Relaxed point defects in BaAl11 (I41/amd)

Each is one defect in a periodic cell, named by the atoms that it adds and removes. Nearby atoms may have rearranged, and its site needn't be the most stable one. Unless it was free, the lattice is the bulk crystal's, which may come from another functional.

One interstitial H atom (Al44Ba4H), relaxed in r2SCAN with the lattice free:
49
Lattice="11.1984 0 -7.2388 16.7977 -5.6082 -3.619 -33.5954 0 7.238" pbc="T T T"
Al 21.014 -5.115 -8.575
Al 16.798 -2.806 -8.141
Al 14.519 -4.242 -6.804
Ba 11.229 -2.806 -6.329
Ba 5.618 -2.806 -4.508
Al -2.303 -4.193 -4.111
Al 2.322 -4.204 -4.096
Al 8.914 -4.205 -4.082
Al -2.303 -1.418 -4.111
Al 2.322 -1.408 -4.096
Al 8.914 -1.407 -4.082
Al 13.506 -4.244 -4.048
Al 0.014 -5.589 -3.624
Al 0.014 -0.023 -3.624
Al 0.007 -2.806 -2.709
Al -6.975 -5.124 -2.273
Al -4.173 -5.125 -2.285
Al 4.212 -5.126 -2.281
Al 7.01 -5.114 -2.276
Al -6.975 -0.488 -2.273
Al -4.173 -0.487 -2.285
Al 4.212 -0.486 -2.281
Al -13.984 -2.806 -1.807
Al -8.371 -2.806 -1.818
Al -2.785 -2.806 -1.807
Al 2.803 -2.806 -1.795
Al -9.782 -5.125 -1.334
Al -1.396 -5.123 -1.33
Al 1.405 -5.124 -1.343
Al -12.582 -0.497 -1.337
Al -9.782 -0.487 -1.334
Al -1.396 -0.489 -1.33
Al 1.405 -0.488 -1.343
Al -5.577 -2.806 -0.905
Al -5.585 -5.588 0.009
Al -5.585 -0.024 0.009
Al -19.076 -1.37 0.434
Al -14.486 -4.204 0.468
Al -7.893 -4.204 0.481
Al -3.267 -4.193 0.497
Al -14.486 -1.408 0.468
Al -7.893 -1.408 0.481
Al -3.267 -1.419 0.497
Ba -11.188 -2.806 0.895
H -19.556 -2.806 1.804
Ba -16.805 -2.806 2.711
Al -20.09 -1.368 3.19
Al -22.367 -2.806 4.523
Al -26.585 -0.497 4.962
